Relaxed structures from a DFT study of these cases:
- a 2-atom Co cluster on bare ZrN(100)
- a single Co adatom on bare ZrN(100)
- a 3-atom Co cluster on bare ZrN(100)
- a 4-atom Co cluster on bare ZrN(100)
- a 5-atom Co cluster on bare ZrN(100)
- a 6-atom Co cluster on bare ZrN(100)

They can include metastable forms and reference structures, such as a clean host or a free molecule. Learned potentials proposed many of the starting structures, and made any amorphous part.

A slab (CoN52Zr52, net moment 2.2 μB), relaxed in r2SCAN+rVV10 with the first 52 atoms held:
105
Lattice="11.6696 0 0 0 11.6696 0 0 0 25.4" pbc="T T F"
N 0 0 2
Zr 2.244 0.449 2
N 4.488 0.898 2
Zr 6.732 1.346 2
N 8.977 1.795 2
Zr 11.221 2.244 2
N 1.795 2.693 2
Zr 4.04 3.142 2
N 6.284 3.591 2
Zr 8.528 4.04 2
N 10.772 4.488 2
Zr 1.346 4.937 2
N 3.591 5.386 2
Zr 5.835 5.835 2
N 8.079 6.284 2
Zr 10.323 6.732 2
N 0.898 7.181 2
Zr 3.142 7.63 2
N 5.386 8.079 2
Zr 7.63 8.528 2
N 9.874 8.977 2
Zr 0.449 9.425 2
N 2.693 9.874 2
Zr 4.937 10.323 2
N 7.181 10.772 2
Zr 9.425 11.221 2
Zr 0 0 4.289
N 2.244 0.449 4.289
Zr 4.488 0.898 4.289
N 6.732 1.346 4.289
Zr 8.977 1.795 4.289
N 11.221 2.244 4.289
Zr 1.795 2.693 4.289
N 4.04 3.142 4.289
Zr 6.284 3.591 4.289
N 8.528 4.04 4.289
Zr 10.772 4.488 4.289
N 1.346 4.937 4.289
Zr 3.591 5.386 4.289
N 5.835 5.835 4.289
Zr 8.079 6.284 4.289
N 10.323 6.732 4.289
Zr 0.898 7.181 4.289
N 3.142 7.63 4.289
Zr 5.386 8.079 4.289
N 7.63 8.528 4.289
Zr 9.874 8.977 4.289
N 0.449 9.425 4.289
Zr 2.693 9.874 4.289
N 4.937 10.323 4.289
Zr 7.181 10.772 4.289
N 9.425 11.221 4.289
N 0 0.001 6.648
Zr 2.238 0.441 6.571
N 4.481 0.899 6.608
Zr 6.731 1.348 6.578
N 8.977 1.789 6.611
Zr 11.223 2.24 6.579
N 1.797 2.688 6.61
Zr 4.039 3.146 6.581
N 6.282 3.591 6.599
Zr 8.526 4.04 6.578
N 10.769 4.491 6.609
Zr 1.343 4.938 6.578
N 3.588 5.392 6.607
Zr 5.836 5.835 6.58
N 8.084 6.287 6.608
Zr 10.327 6.739 6.571
N 0.899 7.182 6.635
Zr 3.137 7.633 6.572
N 5.383 8.079 6.608
Zr 7.633 8.532 6.58
N 9.873 8.973 6.647
Zr 0.448 9.425 6.605
N 2.693 9.872 6.637
Zr 4.934 10.323 6.577
N 7.187 10.776 6.61
Zr 9.436 11.214 6.572
N 0.456 9.419 8.746
Zr 4.495 0.911 8.775
Zr 8.964 1.803 8.776
Zr 1.8 2.704 8.778
Zr 6.283 3.594 8.775
Zr 10.765 4.479 8.775
Zr 3.601 5.382 8.777
Zr 8.073 6.273 8.777
Zr 0.898 7.146 8.849
Zr 5.392 8.074 8.777
Zr 7.169 10.778 8.776
Zr 11.668 0.016 8.871
N 2.258 0.475 8.865
N 6.735 1.348 8.923
N 11.22 2.234 8.926
N 4.04 3.14 8.925
N 8.527 4.042 8.927
N 1.346 4.938 8.933
N 5.832 5.836 8.927
N 10.309 6.71 8.87
N 3.156 7.623 8.881
N 7.638 8.529 8.927
Zr 9.855 8.975 8.869
Zr 2.724 9.886 8.851
N 4.934 10.324 8.93
N 9.395 11.24 8.853
Co 0.413 9.441 10.596

A slab (CoN52Zr52, net moment 2.2 μB), relaxed in r2SCAN+rVV10 with the first 52 atoms held:
105
Lattice="11.6696 0 0 0 11.6696 0 0 0 25.4" pbc="T T F"
N 0 0 2
Zr 2.244 0.449 2
N 4.488 0.898 2
Zr 6.732 1.346 2
N 8.977 1.795 2
Zr 11.221 2.244 2
N 1.795 2.693 2
Zr 4.04 3.142 2
N 6.284 3.591 2
Zr 8.528 4.04 2
N 10.772 4.488 2
Zr 1.346 4.937 2
N 3.591 5.386 2
Zr 5.835 5.835 2
N 8.079 6.284 2
Zr 10.323 6.732 2
N 0.898 7.181 2
Zr 3.142 7.63 2
N 5.386 8.079 2
Zr 7.63 8.528 2
N 9.874 8.977 2
Zr 0.449 9.425 2
N 2.693 9.874 2
Zr 4.937 10.323 2
N 7.181 10.772 2
Zr 9.425 11.221 2
Zr 0 0 4.289
N 2.244 0.449 4.289
Zr 4.488 0.898 4.289
N 6.732 1.346 4.289
Zr 8.977 1.795 4.289
N 11.221 2.244 4.289
Zr 1.795 2.693 4.289
N 4.04 3.142 4.289
Zr 6.284 3.591 4.289
N 8.528 4.04 4.289
Zr 10.772 4.488 4.289
N 1.346 4.937 4.289
Zr 3.591 5.386 4.289
N 5.835 5.835 4.289
Zr 8.079 6.284 4.289
N 10.323 6.732 4.289
Zr 0.898 7.181 4.289
N 3.142 7.63 4.289
Zr 5.386 8.079 4.289
N 7.63 8.528 4.289
Zr 9.874 8.977 4.289
N 0.449 9.425 4.289
Zr 2.693 9.874 4.289
N 4.937 10.323 4.289
Zr 7.181 10.772 4.289
N 9.425 11.221 4.289
N 0.001 0.006 6.607
Zr 2.247 0.449 6.58
N 4.493 0.9 6.607
Zr 6.735 1.352 6.572
N 8.975 1.796 6.632
Zr 11.214 2.248 6.572
N 1.792 2.693 6.609
Zr 4.043 3.145 6.581
N 6.285 3.589 6.636
Zr 8.527 4.039 6.609
N 10.772 4.486 6.645
Zr 1.34 4.937 6.58
N 3.593 5.389 6.607
Zr 5.843 5.831 6.573
N 8.078 6.285 6.647
Zr 10.317 6.723 6.573
N 0.892 7.181 6.609
Zr 3.142 7.632 6.578
N 5.388 8.074 6.609
Zr 7.633 8.522 6.581
N 9.877 8.972 6.609
Zr 0.45 9.428 6.578
N 2.693 9.876 6.599
Zr 4.936 10.322 6.579
N 7.181 10.774 6.608
Zr 9.425 11.225 6.579
Zr 4.485 0.888 8.777
Zr 8.986 1.758 8.846
Zr 1.805 2.688 8.777
N 8.525 4.032 8.753
Zr 3.58 5.393 8.775
Zr 0.903 7.193 8.775
Zr 5.375 8.084 8.776
Zr 9.88 8.988 8.777
Zr 2.694 9.876 8.775
Zr 7.176 10.764 8.777
Zr 0.012 11.665 8.775
N 2.242 0.447 8.926
N 6.724 1.332 8.881
N 11.242 2.233 8.873
N 4.042 3.142 8.933
Zr 6.247 3.592 8.851
Zr 10.795 4.492 8.865
N 1.337 4.938 8.928
N 5.81 5.85 8.867
Zr 8.077 6.301 8.87
N 10.341 6.762 8.857
N 3.144 7.632 8.926
N 7.631 8.518 8.927
N 0.451 9.423 8.924
N 4.937 10.326 8.928
N 9.426 11.222 8.933
Co 8.541 4.073 10.602

A slab (CoN52Zr52, net moment 1.8 μB), relaxed in RPBE with the first 52 atoms held:
105
Lattice="11.6696 0 0 0 11.6696 0 0 0 25.4" pbc="T T F"
N 0 0 2
Zr 2.244 0.449 2
N 4.488 0.898 2
Zr 6.732 1.346 2
N 8.977 1.795 2
Zr 11.221 2.244 2
N 1.795 2.693 2
Zr 4.04 3.142 2
N 6.284 3.591 2
Zr 8.528 4.04 2
N 10.772 4.488 2
Zr 1.346 4.937 2
N 3.591 5.386 2
Zr 5.835 5.835 2
N 8.079 6.284 2
Zr 10.323 6.732 2
N 0.898 7.181 2
Zr 3.142 7.63 2
N 5.386 8.079 2
Zr 7.63 8.528 2
N 9.874 8.977 2
Zr 0.449 9.425 2
N 2.693 9.874 2
Zr 4.937 10.323 2
N 7.181 10.772 2
Zr 9.425 11.221 2
Zr 0 0 4.289
N 2.244 0.449 4.289
Zr 4.488 0.898 4.289
N 6.732 1.346 4.289
Zr 8.977 1.795 4.289
N 11.221 2.244 4.289
Zr 1.795 2.693 4.289
N 4.04 3.142 4.289
Zr 6.284 3.591 4.289
N 8.528 4.04 4.289
Zr 10.772 4.488 4.289
N 1.346 4.937 4.289
Zr 3.591 5.386 4.289
N 5.835 5.835 4.289
Zr 8.079 6.284 4.289
N 10.323 6.732 4.289
Zr 0.898 7.181 4.289
N 3.142 7.63 4.289
Zr 5.386 8.079 4.289
N 7.63 8.528 4.289
Zr 9.874 8.977 4.289
N 0.449 9.425 4.289
Zr 2.693 9.874 4.289
N 4.937 10.323 4.289
Zr 7.181 10.772 4.289
N 9.425 11.221 4.289
N -0.001 0.005 6.638
Zr 2.245 0.449 6.62
N 4.493 0.899 6.638
Zr 6.736 1.353 6.617
Zr 11.214 2.248 6.617
N 1.793 2.693 6.639
Zr 4.042 3.143 6.618
Zr 8.528 4.04 6.628
Zr 1.343 4.936 6.617
N 3.593 5.386 6.639
Zr 5.842 5.831 6.616
Zr 10.319 6.726 6.616
N 0.893 7.18 6.639
Zr 3.141 7.63 6.62
N 5.388 8.075 6.639
Zr 7.631 8.524 6.618
N 9.875 8.974 6.639
Zr 0.449 9.427 6.62
N 2.693 9.874 6.632
Zr 4.937 10.322 6.62
N 7.181 10.774 6.639
Zr 9.425 11.224 6.617
N 8.977 1.795 6.677
N 6.283 3.59 6.677
N 10.773 4.489 6.678
N 8.078 6.284 6.678
Zr 4.484 0.886 8.833
Zr 1.804 2.687 8.832
N 8.527 4.038 8.772
Zr 3.583 5.392 8.832
Zr 0.903 7.193 8.833
Zr 5.375 8.084 8.833
Zr 9.88 8.986 8.832
Zr 2.693 9.875 8.834
Zr 7.175 10.764 8.832
Zr 0.012 11.665 8.833
Zr 8.979 1.78 8.924
Zr 6.268 3.588 8.925
Zr 10.786 4.49 8.929
Zr 8.077 6.297 8.93
N 2.242 0.449 9.006
N 6.721 1.328 8.959
N 11.24 2.233 8.957
N 4.047 3.144 9.006
N 1.339 4.936 9.005
N 5.815 5.847 8.957
N 10.335 6.753 8.955
N 3.144 7.63 9.006
N 7.632 8.52 9.005
N 0.449 9.423 9.005
N 4.937 10.326 9.007
N 9.424 11.228 9.007
Co 8.535 4.056 10.635

A slab (Co2N52Zr52, net moment 2.6 μB), relaxed in r2SCAN+rVV10 with the first 52 atoms held:
106
Lattice="11.6696 0 0 0 11.6696 0 0 0 25.4" pbc="T T F"
N 0 0 2
Zr 2.244 0.449 2
N 4.488 0.898 2
Zr 6.732 1.346 2
N 8.977 1.795 2
Zr 11.221 2.244 2
N 1.795 2.693 2
Zr 4.04 3.142 2
N 6.284 3.591 2
Zr 8.528 4.04 2
N 10.772 4.488 2
Zr 1.346 4.937 2
N 3.591 5.386 2
Zr 5.835 5.835 2
N 8.079 6.284 2
Zr 10.323 6.732 2
N 0.898 7.181 2
Zr 3.142 7.63 2
N 5.386 8.079 2
Zr 7.63 8.528 2
N 9.874 8.977 2
Zr 0.449 9.425 2
N 2.693 9.874 2
Zr 4.937 10.323 2
N 7.181 10.772 2
Zr 9.425 11.221 2
Zr 0 0 4.289
N 2.244 0.449 4.289
Zr 4.488 0.898 4.289
N 6.732 1.346 4.289
Zr 8.977 1.795 4.289
N 11.221 2.244 4.289
Zr 1.795 2.693 4.289
N 4.04 3.142 4.289
Zr 6.284 3.591 4.289
N 8.528 4.04 4.289
Zr 10.772 4.488 4.289
N 1.346 4.937 4.289
Zr 3.591 5.386 4.289
N 5.835 5.835 4.289
Zr 8.079 6.284 4.289
N 10.323 6.732 4.289
Zr 0.898 7.181 4.289
N 3.142 7.63 4.289
Zr 5.386 8.079 4.289
N 7.63 8.528 4.289
Zr 9.874 8.977 4.289
N 0.449 9.425 4.289
Zr 2.693 9.874 4.289
N 4.937 10.323 4.289
Zr 7.181 10.772 4.289
N 9.425 11.221 4.289
N 0.002 0 6.608
Zr 2.247 0.457 6.567
N 4.486 0.907 6.636
Zr 6.729 1.345 6.573
N 8.978 1.795 6.613
Zr 11.223 2.248 6.57
N 1.791 2.687 6.629
Zr 4.029 3.148 6.617
N 6.279 3.591 6.639
Zr 8.528 4.039 6.58
N 10.777 4.488 6.639
Zr 1.357 4.931 6.617
N 3.595 5.392 6.629
Zr 5.832 5.831 6.57
N 8.078 6.284 6.612
Zr 10.326 6.734 6.573
N 0.9 7.172 6.636
Zr 3.139 7.622 6.567
N 5.384 8.079 6.608
Zr 7.636 8.534 6.575
N 9.877 8.972 6.604
Zr 0.445 9.418 6.577
N 2.693 9.874 6.613
Zr 4.941 10.331 6.577
N 7.178 10.777 6.604
Zr 9.42 11.215 6.575
Zr 4.501 0.859 8.826
Zr 8.977 1.782 8.774
N 4.082 3.113 8.802
Zr 6.326 3.592 8.83
Zr 10.729 4.487 8.83
N 1.304 4.966 8.802
Zr 8.078 6.297 8.774
Zr 0.885 7.22 8.826
Zr 5.402 8.108 8.768
Zr 9.865 8.978 8.773
Zr 2.693 9.874 8.772
Zr 7.19 10.771 8.773
Zr 11.653 11.64 8.768
N 2.228 0.423 8.873
N 6.737 1.339 8.894
N 11.202 2.215 8.872
Zr 1.743 2.62 8.892
N 8.528 4.04 8.933
Zr 3.643 5.459 8.892
N 5.854 5.864 8.872
N 10.318 6.74 8.894
N 3.158 7.656 8.873
N 7.637 8.531 8.916
N 0.446 9.424 8.924
N 4.94 10.324 8.924
N 9.418 11.217 8.916
Co 3.621 3.421 10.578
Co 1.765 4.657 10.578

A slab (Co2N52Zr52, net moment 2.1 μB), relaxed in r2SCAN+rVV10 with the first 52 atoms held:
106
Lattice="11.6696 0 0 0 11.6696 0 0 0 25.4" pbc="T T F"
N 0 0 2
Zr 2.244 0.449 2
N 4.488 0.898 2
Zr 6.732 1.346 2
N 8.977 1.795 2
Zr 11.221 2.244 2
N 1.795 2.693 2
Zr 4.04 3.142 2
N 6.284 3.591 2
Zr 8.528 4.04 2
N 10.772 4.488 2
Zr 1.346 4.937 2
N 3.591 5.386 2
Zr 5.835 5.835 2
N 8.079 6.284 2
Zr 10.323 6.732 2
N 0.898 7.181 2
Zr 3.142 7.63 2
N 5.386 8.079 2
Zr 7.63 8.528 2
N 9.874 8.977 2
Zr 0.449 9.425 2
N 2.693 9.874 2
Zr 4.937 10.323 2
N 7.181 10.772 2
Zr 9.425 11.221 2
Zr 0 0 4.289
N 2.244 0.449 4.289
Zr 4.488 0.898 4.289
N 6.732 1.346 4.289
Zr 8.977 1.795 4.289
N 11.221 2.244 4.289
Zr 1.795 2.693 4.289
N 4.04 3.142 4.289
Zr 6.284 3.591 4.289
N 8.528 4.04 4.289
Zr 10.772 4.488 4.289
N 1.346 4.937 4.289
Zr 3.591 5.386 4.289
N 5.835 5.835 4.289
Zr 8.079 6.284 4.289
N 10.323 6.732 4.289
Zr 0.898 7.181 4.289
N 3.142 7.63 4.289
Zr 5.386 8.079 4.289
N 7.63 8.528 4.289
Zr 9.874 8.977 4.289
N 0.449 9.425 4.289
Zr 2.693 9.874 4.289
N 4.937 10.323 4.289
Zr 7.181 10.772 4.289
N 9.425 11.221 4.289
N 0.005 0.002 6.601
Zr 2.245 0.453 6.572
N 4.487 0.902 6.64
Zr 6.726 1.35 6.567
N 8.977 1.796 6.606
Zr 11.23 2.243 6.579
N 1.804 2.695 6.638
Zr 4.047 3.154 6.617
N 6.291 3.585 6.635
Zr 8.519 4.043 6.564
N 10.772 4.488 6.611
Zr 1.355 4.934 6.564
N 3.583 5.392 6.635
Zr 5.827 5.823 6.618
N 8.071 6.282 6.638
Zr 10.314 6.734 6.578
N 0.898 7.18 6.606
Zr 3.148 7.626 6.567
N 5.387 8.075 6.64
Zr 7.63 8.524 6.572
N 9.869 8.975 6.601
Zr 0.443 9.43 6.576
N 2.691 9.874 6.611
Zr 4.937 10.323 6.581
N 7.183 10.773 6.612
Zr 9.431 11.216 6.577
Zr 4.489 0.853 8.838
Zr 9.011 1.776 8.771
Zr 1.757 2.679 8.836
N 4.013 3.101 8.796
Zr 10.772 4.488 8.775
N 5.861 5.876 8.797
Zr 8.117 6.298 8.837
Zr 0.863 7.2 8.771
Zr 5.386 8.124 8.838
Zr 9.876 8.987 8.776
Zr 2.679 9.873 8.777
Zr 7.196 10.774 8.777
Zr 11.668 11.66 8.776
N 2.239 0.446 8.896
N 6.763 1.329 8.871
N 11.224 2.243 8.936
Zr 6.36 3.536 8.902
N 8.552 4.021 8.869
N 1.323 4.956 8.87
Zr 3.514 5.44 8.902
N 10.32 6.734 8.936
N 3.111 7.647 8.87
N 7.636 8.531 8.896
N 0.447 9.433 8.928
N 4.937 10.323 8.944
N 9.428 11.214 8.928
Co 4.315 3.557 10.575
Co 5.558 5.418 10.575

A slab (Co2N52Zr52, net moment 2.2 μB), relaxed in RPBE with the first 52 atoms held:
106
Lattice="11.6696 0 0 0 11.6696 0 0 0 25.4" pbc="T T F"
N 0 0 2
Zr 2.244 0.449 2
N 4.488 0.898 2
Zr 6.732 1.346 2
N 8.977 1.795 2
Zr 11.221 2.244 2
N 1.795 2.693 2
Zr 4.04 3.142 2
N 6.284 3.591 2
Zr 8.528 4.04 2
N 10.772 4.488 2
Zr 1.346 4.937 2
N 3.591 5.386 2
Zr 5.835 5.835 2
N 8.079 6.284 2
Zr 10.323 6.732 2
N 0.898 7.181 2
Zr 3.142 7.63 2
N 5.386 8.079 2
Zr 7.63 8.528 2
N 9.874 8.977 2
Zr 0.449 9.425 2
N 2.693 9.874 2
Zr 4.937 10.323 2
N 7.181 10.772 2
Zr 9.425 11.221 2
Zr 0 0 4.289
N 2.244 0.449 4.289
Zr 4.488 0.898 4.289
N 6.732 1.346 4.289
Zr 8.977 1.795 4.289
N 11.221 2.244 4.289
Zr 1.795 2.693 4.289
N 4.04 3.142 4.289
Zr 6.284 3.591 4.289
N 8.528 4.04 4.289
Zr 10.772 4.488 4.289
N 1.346 4.937 4.289
Zr 3.591 5.386 4.289
N 5.835 5.835 4.289
Zr 8.079 6.284 4.289
N 10.323 6.732 4.289
Zr 0.898 7.181 4.289
N 3.142 7.63 4.289
Zr 5.386 8.079 4.289
N 7.63 8.528 4.289
Zr 9.874 8.977 4.289
N 0.449 9.425 4.289
Zr 2.693 9.874 4.289
N 4.937 10.323 4.289
Zr 7.181 10.772 4.289
N 9.425 11.221 4.289
N 0.004 0.001 6.63
Zr 2.244 0.451 6.614
Zr 6.728 1.349 6.605
N 8.976 1.796 6.634
Zr 11.227 2.243 6.618
Zr 8.521 4.042 6.603
N 10.772 4.488 6.64
Zr 1.353 4.934 6.603
Zr 10.317 6.733 6.618
N 0.898 7.18 6.634
Zr 3.146 7.627 6.605
Zr 7.63 8.526 6.614
N 9.871 8.975 6.63
Zr 0.445 9.429 6.615
N 2.692 9.874 6.64
Zr 4.937 10.323 6.62
N 7.182 10.773 6.64
Zr 9.429 11.217 6.616
N 4.488 0.901 6.668
N 1.802 2.695 6.667
Zr 4.045 3.151 6.657
N 6.288 3.587 6.669
N 3.586 5.389 6.669
Zr 5.829 5.825 6.658
N 8.073 6.282 6.667
N 5.386 8.076 6.668
Zr 9.009 1.777 8.826
Zr 10.772 4.488 8.829
Zr 0.866 7.199 8.826
Zr 9.876 8.986 8.832
Zr 2.678 9.873 8.832
Zr 7.196 10.773 8.832
Zr 11.668 11.66 8.832
Zr 4.487 0.854 8.887
Zr 1.758 2.676 8.887
N 4.014 3.103 8.856
N 5.861 5.874 8.857
Zr 8.117 6.301 8.886
Zr 5.388 8.123 8.887
N 2.238 0.444 8.981
N 6.757 1.332 8.957
N 11.222 2.242 9.016
Zr 6.348 3.545 8.959
N 8.548 4.024 8.956
N 1.326 4.953 8.956
Zr 3.526 5.432 8.959
N 10.322 6.734 9.016
N 3.117 7.645 8.956
N 7.637 8.533 8.981
N 0.447 9.431 9.006
N 4.937 10.323 9.025
N 9.427 11.215 9.006
Co 4.292 3.524 10.65
Co 5.581 5.451 10.651

A slab (Co3N52Zr52, net moment 4.8 μB), relaxed in r2SCAN+rVV10 with the first 52 atoms held:
107
Lattice="11.6696 0 0 0 11.6696 0 0 0 25.4" pbc="T T F"
N 0 0 2
Zr 2.244 0.449 2
N 4.488 0.898 2
Zr 6.732 1.346 2
N 8.977 1.795 2
Zr 11.221 2.244 2
N 1.795 2.693 2
Zr 4.04 3.142 2
N 6.284 3.591 2
Zr 8.528 4.04 2
N 10.772 4.488 2
Zr 1.346 4.937 2
N 3.591 5.386 2
Zr 5.835 5.835 2
N 8.079 6.284 2
Zr 10.323 6.732 2
N 0.898 7.181 2
Zr 3.142 7.63 2
N 5.386 8.079 2
Zr 7.63 8.528 2
N 9.874 8.977 2
Zr 0.449 9.425 2
N 2.693 9.874 2
Zr 4.937 10.323 2
N 7.181 10.772 2
Zr 9.425 11.221 2
Zr 0 0 4.289
N 2.244 0.449 4.289
Zr 4.488 0.898 4.289
N 6.732 1.346 4.289
Zr 8.977 1.795 4.289
N 11.221 2.244 4.289
Zr 1.795 2.693 4.289
N 4.04 3.142 4.289
Zr 6.284 3.591 4.289
N 8.528 4.04 4.289
Zr 10.772 4.488 4.289
N 1.346 4.937 4.289
Zr 3.591 5.386 4.289
N 5.835 5.835 4.289
Zr 8.079 6.284 4.289
N 10.323 6.732 4.289
Zr 0.898 7.181 4.289
N 3.142 7.63 4.289
Zr 5.386 8.079 4.289
N 7.63 8.528 4.289
Zr 9.874 8.977 4.289
N 0.449 9.425 4.289
Zr 2.693 9.874 4.289
N 4.937 10.323 4.289
Zr 7.181 10.772 4.289
N 9.425 11.221 4.289
Zr 2.247 0.455 6.576
N 4.482 0.903 6.644
Zr 6.728 1.341 6.576
N 8.979 1.795 6.601
Zr 11.221 2.247 6.565
N 1.791 2.69 6.64
Zr 4.029 3.138 6.606
N 6.279 3.591 6.62
Zr 8.531 4.034 6.575
N 10.777 4.489 6.635
Zr 1.351 4.938 6.613
N 3.601 5.387 6.608
Zr 5.839 5.836 6.556
N 8.083 6.286 6.608
Zr 10.331 6.734 6.564
N 0.895 7.178 6.637
Zr 3.131 7.626 6.603
N 5.378 8.081 6.619
Zr 7.629 8.538 6.575
N 9.878 8.974 6.604
Zr 0.453 9.414 6.572
N 2.69 9.873 6.646
Zr 4.934 10.33 6.581
N 7.174 10.775 6.601
Zr 9.416 11.221 6.573
N 0.001 11.664 6.612
Zr 4.495 0.875 8.837
Zr 8.973 1.78 8.768
N 4.095 3.136 8.83
Zr 6.342 3.588 8.789
Zr 10.717 4.476 8.823
N 1.286 4.925 8.769
Zr 8.079 6.294 8.767
N 3.192 7.655 8.828
Zr 5.435 8.105 8.788
Zr 9.85 8.989 8.769
Zr 2.678 9.892 8.835
Zr 7.187 10.779 8.773
Zr 11.646 11.654 8.769
N 2.222 0.423 8.881
N 6.734 1.339 8.905
N 11.207 2.231 8.885
Zr 1.744 2.652 8.902
N 8.529 4.04 8.93
Zr 3.685 5.403 8.863
N 5.867 5.844 8.858
N 10.313 6.742 8.881
Zr 0.839 7.2 8.9
N 7.639 8.531 8.924
N 0.418 9.436 8.868
N 4.938 10.333 8.911
N 9.417 11.221 8.914
Co 3.498 3.442 10.643
Co 1.737 5.017 10.598
Co 2.76 7.146 10.639

A slab (Co3N52Zr52, net moment 4.3 μB), relaxed in r2SCAN+rVV10 with the first 52 atoms held:
107
Lattice="11.6696 0 0 0 11.6696 0 0 0 25.4" pbc="T T F"
N 0 0 2
Zr 2.244 0.449 2
N 4.488 0.898 2
Zr 6.732 1.346 2
N 8.977 1.795 2
Zr 11.221 2.244 2
N 1.795 2.693 2
Zr 4.04 3.142 2
N 6.284 3.591 2
Zr 8.528 4.04 2
N 10.772 4.488 2
Zr 1.346 4.937 2
N 3.591 5.386 2
Zr 5.835 5.835 2
N 8.079 6.284 2
Zr 10.323 6.732 2
N 0.898 7.181 2
Zr 3.142 7.63 2
N 5.386 8.079 2
Zr 7.63 8.528 2
N 9.874 8.977 2
Zr 0.449 9.425 2
N 2.693 9.874 2
Zr 4.937 10.323 2
N 7.181 10.772 2
Zr 9.425 11.221 2
Zr 0 0 4.289
N 2.244 0.449 4.289
Zr 4.488 0.898 4.289
N 6.732 1.346 4.289
Zr 8.977 1.795 4.289
N 11.221 2.244 4.289
Zr 1.795 2.693 4.289
N 4.04 3.142 4.289
Zr 6.284 3.591 4.289
N 8.528 4.04 4.289
Zr 10.772 4.488 4.289
N 1.346 4.937 4.289
Zr 3.591 5.386 4.289
N 5.835 5.835 4.289
Zr 8.079 6.284 4.289
N 10.323 6.732 4.289
Zr 0.898 7.181 4.289
N 3.142 7.63 4.289
Zr 5.386 8.079 4.289
N 7.63 8.528 4.289
Zr 9.874 8.977 4.289
N 0.449 9.425 4.289
Zr 2.693 9.874 4.289
N 4.937 10.323 4.289
Zr 7.181 10.772 4.289
N 9.425 11.221 4.289
Zr 2.252 0.443 6.575
N 4.497 0.901 6.604
Zr 6.735 1.355 6.573
Zr 11.217 2.243 6.569
N 1.796 2.695 6.608
Zr 4.048 3.138 6.574
Zr 8.532 4.047 6.613
N 10.776 4.485 6.627
Zr 1.341 4.941 6.565
N 3.593 5.385 6.617
Zr 5.844 5.833 6.563
N 8.07 6.291 6.617
Zr 10.318 6.726 6.612
N 0.891 7.179 6.648
Zr 3.135 7.632 6.576
N 5.387 8.076 6.617
Zr 7.635 8.524 6.565
Zr 0.448 9.417 6.574
N 2.688 9.869 6.606
Zr 4.933 10.328 6.575
N 7.182 10.771 6.617
Zr 9.426 11.221 6.576
N 0 11.668 6.614
N 8.977 1.797 6.652
N 6.29 3.593 6.652
N 9.874 8.976 6.655
Zr 4.489 0.889 8.772
Zr 1.825 2.673 8.766
N 8.505 3.998 8.771
Zr 3.591 5.384 8.774
N 5.795 5.847 8.841
N 10.351 6.768 8.77
Zr 5.362 8.094 8.778
N 7.602 8.561 8.841
Zr 2.698 9.881 8.775
Zr 7.168 10.774 8.775
Zr 0.018 11.666 8.774
N 2.249 0.439 8.918
N 6.729 1.341 8.887
Zr 8.987 1.767 8.855
N 11.254 2.224 8.872
N 4.051 3.142 8.918
Zr 6.262 3.591 8.858
Zr 10.841 4.44 8.872
N 1.374 4.914 8.87
Zr 8.018 6.326 8.912
Zr 0.927 7.185 8.852
N 3.139 7.629 8.922
Zr 9.865 8.998 8.861
N 0.457 9.43 8.885
N 4.938 10.33 8.918
N 9.428 11.215 8.922
Co 8.696 4.38 10.561
Co 10.073 6.448 10.559
Co 8.139 6.247 11.724

A slab (Co3N52Zr52, net moment 4.4 μB), relaxed in r2SCAN+rVV10 with the first 52 atoms held:
107
Lattice="11.6696 0 0 0 11.6696 0 0 0 25.4" pbc="T T F"
N 0 0 2
Zr 2.244 0.449 2
N 4.488 0.898 2
Zr 6.732 1.346 2
N 8.977 1.795 2
Zr 11.221 2.244 2
N 1.795 2.693 2
Zr 4.04 3.142 2
N 6.284 3.591 2
Zr 8.528 4.04 2
N 10.772 4.488 2
Zr 1.346 4.937 2
N 3.591 5.386 2
Zr 5.835 5.835 2
N 8.079 6.284 2
Zr 10.323 6.732 2
N 0.898 7.181 2
Zr 3.142 7.63 2
N 5.386 8.079 2
Zr 7.63 8.528 2
N 9.874 8.977 2
Zr 0.449 9.425 2
N 2.693 9.874 2
Zr 4.937 10.323 2
N 7.181 10.772 2
Zr 9.425 11.221 2
Zr 0 0 4.289
N 2.244 0.449 4.289
Zr 4.488 0.898 4.289
N 6.732 1.346 4.289
Zr 8.977 1.795 4.289
N 11.221 2.244 4.289
Zr 1.795 2.693 4.289
N 4.04 3.142 4.289
Zr 6.284 3.591 4.289
N 8.528 4.04 4.289
Zr 10.772 4.488 4.289
N 1.346 4.937 4.289
Zr 3.591 5.386 4.289
N 5.835 5.835 4.289
Zr 8.079 6.284 4.289
N 10.323 6.732 4.289
Zr 0.898 7.181 4.289
N 3.142 7.63 4.289
Zr 5.386 8.079 4.289
N 7.63 8.528 4.289
Zr 9.874 8.977 4.289
N 0.449 9.425 4.289
Zr 2.693 9.874 4.289
N 4.937 10.323 4.289
Zr 7.181 10.772 4.289
N 9.425 11.221 4.289
N 11.664 0.001 6.616
Zr 2.249 0.446 6.562
N 4.489 0.895 6.64
Zr 6.732 1.337 6.561
N 8.975 1.792 6.605
Zr 11.221 2.254 6.575
N 1.794 2.692 6.602
Zr 4.035 3.139 6.577
N 6.286 3.584 6.608
Zr 8.535 4.044 6.578
N 10.777 4.496 6.6
Zr 1.344 4.943 6.576
N 3.59 5.391 6.621
Zr 5.837 5.831 6.554
N 8.08 6.292 6.62
Zr 10.329 6.739 6.581
Zr 3.137 7.643 6.605
N 5.387 8.068 6.614
Zr 7.627 8.539 6.602
Zr 0.455 9.423 6.573
N 2.69 9.879 6.647
Zr 4.938 10.319 6.612
N 7.179 10.775 6.646
Zr 9.412 11.212 6.567
N 0.901 7.187 6.656
N 9.874 8.979 6.655
Zr 11.652 0.03 8.774
Zr 4.474 0.953 8.837
Zr 8.991 1.827 8.774
Zr 1.78 2.698 8.773
Zr 6.294 3.591 8.773
Zr 10.778 4.481 8.779
Zr 3.587 5.322 8.797
Zr 8.11 6.23 8.795
N 3.142 7.576 8.816
N 7.65 8.476 8.818
Zr 9.887 8.992 8.85
N 4.925 10.379 8.766
N 2.23 0.461 8.886
N 6.742 1.355 8.883
N 11.221 2.251 8.928
N 4.041 3.139 8.947
N 8.531 4.032 8.942
N 1.34 4.94 8.912
N 5.843 5.804 8.859
N 10.333 6.738 8.92
Zr 0.88 7.174 8.857
Zr 5.405 7.98 8.874
N 0.42 9.452 8.877
Zr 2.65 9.927 8.915
Zr 7.199 10.833 8.914
N 9.436 11.254 8.866
Co 3.427 8.164 10.633
Co 7.154 8.912 10.635
Co 5.013 9.932 10.599
